Relaxed surfaces of PbCrO4 (Pnma)

Miller indices refer to the conventional cell with roughly a = 8.7 Å, b = 5.5 Å, c = 7.1 Å. A slab's termination, or an adsorbate's site, needn't be the most stable one. Unless it was free, the lattice is the bulk crystal's, which may come from another functional.

A (210) slab (16 Cr, 64 O and 16 Pb atoms), relaxed in r2SCAN+rVV10 with the first 40 atoms held:
96
Lattice="7.1574 0 0 0 13.9789 0 0 0 27.7547" pbc="T T F"
O 0.171 3.158 11.72
O 2.228 4.86 11.719
Cr 5.85 6.67 11.744
O 3.408 10.147 11.72
O 1.35 11.849 11.719
Cr 4.886 13.66 11.744
Pb 4.844 3.206 11.785
Pb 5.892 10.195 11.785
Pb 1.266 0.334 12.619
Pb 2.313 7.324 12.619
O 3.749 0.383 12.684
Cr 1.307 3.86 12.66
O 4.929 5.67 12.685
O 6.987 7.372 12.684
Cr 2.272 10.849 12.66
O 5.807 12.66 12.685
O 2.228 2.673 13.352
O 1.35 9.663 13.352
O 0.631 4.743 13.843
O 2.947 11.732 13.843
O 6.526 1.3 13.912
O 4.21 8.289 13.912
O 4.929 3.37 14.403
O 5.807 10.359 14.403
O 2.228 0.373 15.07
Cr 5.85 2.183 15.095
O 3.408 5.66 15.071
Pb 5.892 5.709 15.136
O 1.35 7.362 15.07
Cr 4.886 9.173 15.095
O 0.171 12.65 15.071
Pb 4.844 12.698 15.136
O 4.929 1.183 16.036
Pb 2.313 2.837 15.97
O 6.987 2.885 16.035
Cr 2.272 6.362 16.011
O 5.807 8.173 16.036
Pb 1.266 9.826 15.97
O 3.749 9.875 16.035
Cr 1.307 13.352 16.011
O 5.035 3.105 6.951
O 5.701 10.094 6.951
O 6.272 5.263 7.895
O 4.464 12.252 7.895
Cr 5.095 4.175 8.151
Cr 5.641 11.165 8.151
O 3.457 0.961 8.356
O 1.057 2.213 8.392
O 3.663 4.947 8.439
O 0.121 7.951 8.356
O 2.522 9.202 8.392
O 7.073 11.937 8.439
Pb 5.843 1.081 8.505
Pb 4.893 8.07 8.505
Cr 2.205 1.44 9.275
Pb 1.363 4.772 9.349
Cr 1.373 8.429 9.275
Pb 2.215 11.762 9.349
O 5.531 3.204 9.49
O 5.205 10.194 9.49
O 1.516 0.107 10.007
O 2.062 7.096 10.007
O 2.743 2.482 10.415
O 0.835 9.472 10.415
O 6.564 5.766 10.619
O 4.172 12.756 10.619
O 5.797 0.858 10.988
O 4.939 7.847 10.988
O 1.36 5.185 16.767
O 2.218 12.174 16.767
O 0.594 0.277 17.135
O 2.985 7.266 17.135
O 4.414 3.561 17.34
O 6.322 10.55 17.34
O 5.641 5.936 17.748
O 5.095 12.926 17.748
O 1.626 2.839 18.264
O 1.953 9.828 18.264
Pb 5.794 1.271 18.406
Pb 4.942 8.26 18.406
Cr 4.952 4.603 18.479
Cr 5.784 11.593 18.479
Pb 1.314 4.962 19.25
Pb 2.264 11.952 19.25
O 3.495 1.096 19.315
O 0.084 8.085 19.315
O 6.1 3.83 19.363
O 3.7 5.082 19.399
O 4.636 10.82 19.363
O 7.036 12.071 19.399
Cr 2.063 1.868 19.604
Cr 1.516 8.857 19.604
O 0.885 0.78 19.86
O 2.693 7.77 19.86
O 2.122 2.938 20.803
O 1.456 9.928 20.803

A (210) slab (16 Cr, 64 O and 16 Pb atoms), relaxed in r2SCAN+rVV10 with the first 38 atoms held:
96
Lattice="7.1574 0 0 0 13.9789 0 0 0 27.3328" pbc="T T F"
O 0.171 3.158 11.789
O 2.228 4.86 11.788
Cr 5.85 6.67 11.813
O 3.408 10.147 11.789
O 1.35 11.849 11.788
Cr 4.886 13.66 11.813
Pb 4.844 3.206 11.854
Pb 5.892 10.195 11.854
Pb 1.266 0.334 12.688
Cr 1.307 3.86 12.729
Pb 2.313 7.324 12.688
Cr 2.272 10.849 12.729
O 3.749 0.383 12.753
O 4.929 5.67 12.754
O 6.987 7.372 12.753
O 5.807 12.66 12.754
O 2.228 2.673 13.421
O 1.35 9.663 13.421
O 0.631 4.743 13.912
O 2.947 11.732 13.912
O 6.526 1.3 13.981
O 4.21 8.289 13.981
O 4.929 3.37 14.472
O 5.807 10.359 14.472
O 2.228 0.373 15.139
O 3.408 5.66 15.14
O 1.35 7.362 15.139
O 0.171 12.65 15.14
Cr 5.85 2.183 15.164
Pb 5.892 5.709 15.205
Cr 4.886 9.173 15.164
Pb 4.844 12.698 15.205
O 4.929 1.183 16.105
O 6.987 2.885 16.104
Cr 2.272 6.362 16.08
O 5.807 8.173 16.105
O 3.749 9.875 16.104
Cr 1.307 13.352 16.08
O 5.118 2.998 7.035
O 5.618 9.987 7.035
O 6.554 5.062 7.836
O 3.894 5.362 7.764
O 4.182 12.051 7.836
O 6.842 12.352 7.764
Cr 5.237 4.17 8.111
Cr 5.499 11.16 8.111
O 1.233 2.2 8.442
O 2.346 9.19 8.442
O 3.631 0.913 8.519
O 7.105 7.902 8.519
Pb 6.044 1.096 8.652
Pb 4.692 8.086 8.652
O 3.801 4.85 9.108
O 6.935 11.839 9.108
Cr 2.325 1.372 9.364
Cr 1.253 8.361 9.364
O 5.691 3.228 9.531
Pb 1.231 4.628 9.483
O 5.046 10.217 9.531
Pb 2.348 11.617 9.483
O 1.55 0.046 9.999
O 2.029 7.035 9.999
O 2.781 2.361 10.588
O 0.797 9.351 10.588
O 6.548 5.778 10.666
O 4.188 12.767 10.666
O 5.821 0.865 11.099
O 4.916 7.854 11.099
Pb 2.339 3.003 15.919
Pb 1.239 9.993 15.919
O 1.3 5.161 16.834
O 2.279 12.15 16.834
O 0.611 0.312 17.344
O 4.284 3.79 17.336
O 2.968 7.302 17.344
O 6.452 10.779 17.336
O 5.669 5.93 18.213
O 5.067 12.919 18.213
O 1.828 2.615 18.286
O 1.751 9.604 18.286
Pb 4.873 1.309 18.56
Pb 5.863 8.298 18.56
Cr 4.603 4.7 18.666
Cr 6.133 11.69 18.666
Cr 1.245 1.079 18.792
Cr 2.334 8.069 18.792
Pb 0.901 4.726 19.066
Pb 2.678 11.716 19.066
O 2.618 0.286 19.316
O 3.211 5.258 19.332
O 0.961 7.276 19.316
O 0.368 12.247 19.332
O 7.109 1.292 19.742
O 5.386 3.721 19.696
O 3.627 8.281 19.742
O 5.35 10.71 19.696

A (101) slab (8 Cr, 32 O and 8 Pb atoms), relaxed in r2SCAN+rVV10 with the first 18 atoms held:
48
Lattice="5.5999 0 0 0 11.009 0 0 0 25.1837" pbc="T T F"
O 1.4 0.113 10.814
O 4.2 1.124 11.004
O 1.4 5.839 11.073
O 2.836 3.402 11.157
O 5.564 3.402 11.157
Cr 1.4 7.47 11.174
O 0.036 7.95 11.975
O 2.764 7.95 11.975
Pb 4.2 5.815 12.535
Pb 1.4 1.789 12.648
O 2.836 10.663 13.209
O 5.564 10.663 13.209
Cr 4.2 0.134 14.01
O 0.036 4.202 14.027
O 2.764 4.202 14.027
O 4.2 1.765 14.111
O 1.4 6.48 14.18
O 4.2 7.491 14.37
Pb 1.4 8.107 7.49
O 2.807 6.143 7.62
O 5.593 6.143 7.62
Cr 4.2 6.528 8.431
O 4.2 8.152 8.571
O 0.071 10.482 8.596
O 2.729 10.482 8.596
O 1.4 1.831 8.763
O 4.2 2.883 8.937
Cr 1.4 0.252 9.175
Pb 1.4 4.151 9.314
O 1.4 8.147 9.669
O 4.2 5.809 9.89
Pb 4.2 9.802 10.444
Cr 4.2 2.682 10.52
Cr 1.4 4.922 14.664
Pb 1.4 8.811 14.74
O 1.4 1.795 15.294
O 4.2 10.466 15.515
Pb 4.2 3.452 15.869
Cr 4.2 7.352 16.009
O 1.4 4.721 16.247
O 4.2 5.773 16.421
O 2.871 8.131 16.588
O 5.529 8.131 16.588
O 1.4 10.461 16.613
Cr 1.4 1.076 16.752
O 0.007 1.461 17.564
O 2.793 1.461 17.564
Pb 4.2 10.506 17.694

A (211) slab (16 Cr, 64 O and 16 Pb atoms), relaxed in r2SCAN+rVV10 with the first 40 atoms held:
96
Lattice="9.0877 0 0 -2.1863 12.1564 0 0 0 27.2875" pbc="T T F"
Pb 0.134 5.468 11.523
O 0.096 0.698 11.618
Cr 1.892 8.523 11.578
O -1.777 10.043 11.658
O 7.728 7.426 11.89
Cr 8.289 2.014 11.987
O 4.552 3.572 12.03
Pb 4.41 11.077 11.967
O 6.722 1.539 12.223
Cr 2.985 3.097 12.266
Pb 4.678 6.19 12.285
O 1.36 9.841 12.363
O 2.09 4.413 12.635
O 1.777 7.225 12.595
Cr 7.196 8.744 12.675
Pb -0.134 11.8 12.729
O 5.629 8.484 13.136
O -0.267 2.728 13.345
O 6.634 5.024 13.28
O 2.87 2.013 13.509
O 2.767 12.055 13.779
O 5.904 11.34 13.943
O -0.997 9.043 14.008
O 0.008 5.584 14.151
Pb 5.771 2.267 14.558
Cr 7.529 5.323 14.613
O 3.86 6.843 14.692
O 3.547 9.655 14.652
O 4.277 4.226 14.925
Pb 0.959 7.877 15.002
Cr 2.652 10.97 15.022
O 1.101 0.372 15.065
Pb 1.227 2.99 15.32
O 1.085 10.495 15.258
Cr 6.436 12.054 15.301
O 6.997 6.641 15.398
O 7.414 4.024 15.63
O 7.727 1.213 15.67
Cr 3.745 5.544 15.71
Pb 5.503 8.6 15.764
O 4.827 11.296 7.094
O 2.65 6.073 7.644
O 6.256 5.608 7.844
O -1.883 11.556 8.293
Cr 5.551 11.706 8.439
O 3.44 1.076 8.599
O 2.071 10.665 8.679
O 3.897 3.998 8.757
Pb 3.82 8.63 8.836
O 7.428 1.097 8.876
Cr 2.808 5.212 8.97
Pb 1.072 2.055 9.107
Cr 6.666 6.287 9.209
O -0.815 6.472 9.277
O 1.359 4.485 9.43
O 5.972 7.833 9.368
Pb -1.087 9.569 9.42
Cr 1.569 11.936 9.536
O 5.065 10.581 9.63
Pb 5.63 2.93 9.886
O 3.331 6.254 10.158
O 1.037 8.292 10.227
O 0.132 11.505 10.314
O 6.186 5.261 10.474
O 4.874 0.187 10.678
O 8.373 3.097 10.734
O 2.437 2.313 10.946
O 3.497 8.814 11.168
O 2.14 5.253 16.12
O 3.2 11.755 16.342
O 2.949 1.724 16.61
O 6.352 10.971 16.554
O -0.549 8.806 16.814
O 5.505 2.562 16.974
O 4.6 5.776 17.06
O 2.306 7.814 17.129
Pb 0.007 11.137 17.401
O 0.572 3.486 17.658
Cr 4.068 2.132 17.751
Pb 6.724 4.498 17.867
O -0.335 6.234 17.92
O 4.278 9.582 17.858
O 6.452 7.595 18.01
Cr -1.029 7.781 18.078
Pb 4.565 12.012 18.181
Cr 2.829 8.856 18.318
O 0.395 0.814 18.412
Pb 1.817 5.438 18.452
O 1.74 10.069 18.531
O 3.566 3.403 18.608
O 4.383 0.835 18.688
Cr 0.086 2.362 18.849
O 7.52 2.512 18.995
O -0.619 8.459 19.444
O 2.987 7.994 19.643
O 0.81 2.772 20.194

A (102) slab (16 Cr, 64 O and 16 Pb atoms), relaxed in r2SCAN+rVV10 with the first 36 atoms held:
96
Lattice="5.5999 0 0 0 18.1965 0 0 0 27.893" pbc="T T F"
O 2.836 14.431 11.65
O 5.564 14.431 11.65
O 4.2 11.057 11.81
Pb 1.4 16.636 11.754
Cr 1.4 4.301 12.044
Pb 4.2 6.573 12.167
Pb 1.4 12.379 12.436
Cr 4.2 14.65 12.558
Pb 4.2 2.315 12.849
O 1.4 7.894 12.792
O 0.036 4.521 12.953
O 2.764 4.521 12.953
O 4.2 16.176 13.142
O 4.2 8.803 13.276
Cr 4.2 10.426 13.317
O 0.036 0.33 13.79
O 2.764 0.33 13.79
O 4.2 13.559 13.76
O 2.836 10.931 14.103
O 5.564 10.931 14.103
O 1.4 15.899 14.133
Cr 1.4 0.835 14.576
O 1.4 2.459 14.617
O 1.4 13.282 14.751
O 2.836 6.74 14.94
O 5.564 6.74 14.94
Pb 1.4 8.946 15.044
O 4.2 3.367 15.101
Cr 1.4 14.807 15.335
Pb 4.2 17.078 15.457
Pb 1.4 4.689 15.726
Cr 4.2 6.96 15.849
O 1.4 0.204 16.083
Pb 4.2 12.821 16.139
O 0.036 15.027 16.243
O 2.764 15.027 16.243
O 0.054 15.646 7.291
O 2.746 15.646 7.291
O 1.4 12.873 7.395
Cr 1.4 16.201 8.025
O 1.4 17.854 8.091
O 1.4 10.339 8.187
O 2.817 4.184 8.272
O 5.582 4.184 8.272
O 4.2 0.662 8.53
Cr 1.4 11.891 8.641
Pb 1.4 6.035 8.682
Pb 4.2 14.497 8.75
Pb 1.4 1.63 9.201
Cr 4.2 4.27 9.18
Pb 4.2 10.369 9.601
O 0.018 12.18 9.571
O 2.782 12.18 9.571
O 1.4 15.612 9.565
O 4.2 5.747 9.875
O 4.2 16.548 9.945
Cr 4.2 18.181 9.974
O 4.2 3.115 10.321
O 0.051 7.971 10.488
O 2.749 7.971 10.488
O 2.823 0.48 10.788
O 5.576 0.48 10.788
O 1.4 5.383 10.802
Cr 1.4 8.508 11.269
O 1.4 10.133 11.311
O 1.4 2.776 11.526
O 4.2 8.485 16.367
O 4.2 1.128 16.582
Cr 4.2 2.753 16.624
O 4.2 5.878 17.091
O 0.023 10.781 17.105
O 2.777 10.781 17.105
O 2.851 3.29 17.405
O 5.549 3.29 17.405
O 1.4 8.146 17.572
Cr 1.4 11.277 17.919
O 1.4 12.91 17.948
O 1.4 5.514 18.018
Pb 1.4 0.892 18.292
O 4.2 13.845 18.328
O 2.818 17.277 18.322
O 5.582 17.277 18.322
Cr 1.4 6.991 18.713
Pb 4.2 9.631 18.692
Pb 1.4 14.961 19.144
Pb 4.2 5.226 19.211
Cr 4.2 17.567 19.252
O 1.4 10.599 19.363
O 0.017 7.077 19.621
O 2.783 7.077 19.621
O 4.2 0.922 19.707
O 4.2 11.604 19.802
Cr 4.2 13.256 19.868
O 4.2 16.584 20.498
O 2.854 13.812 20.602
O 5.546 13.812 20.602
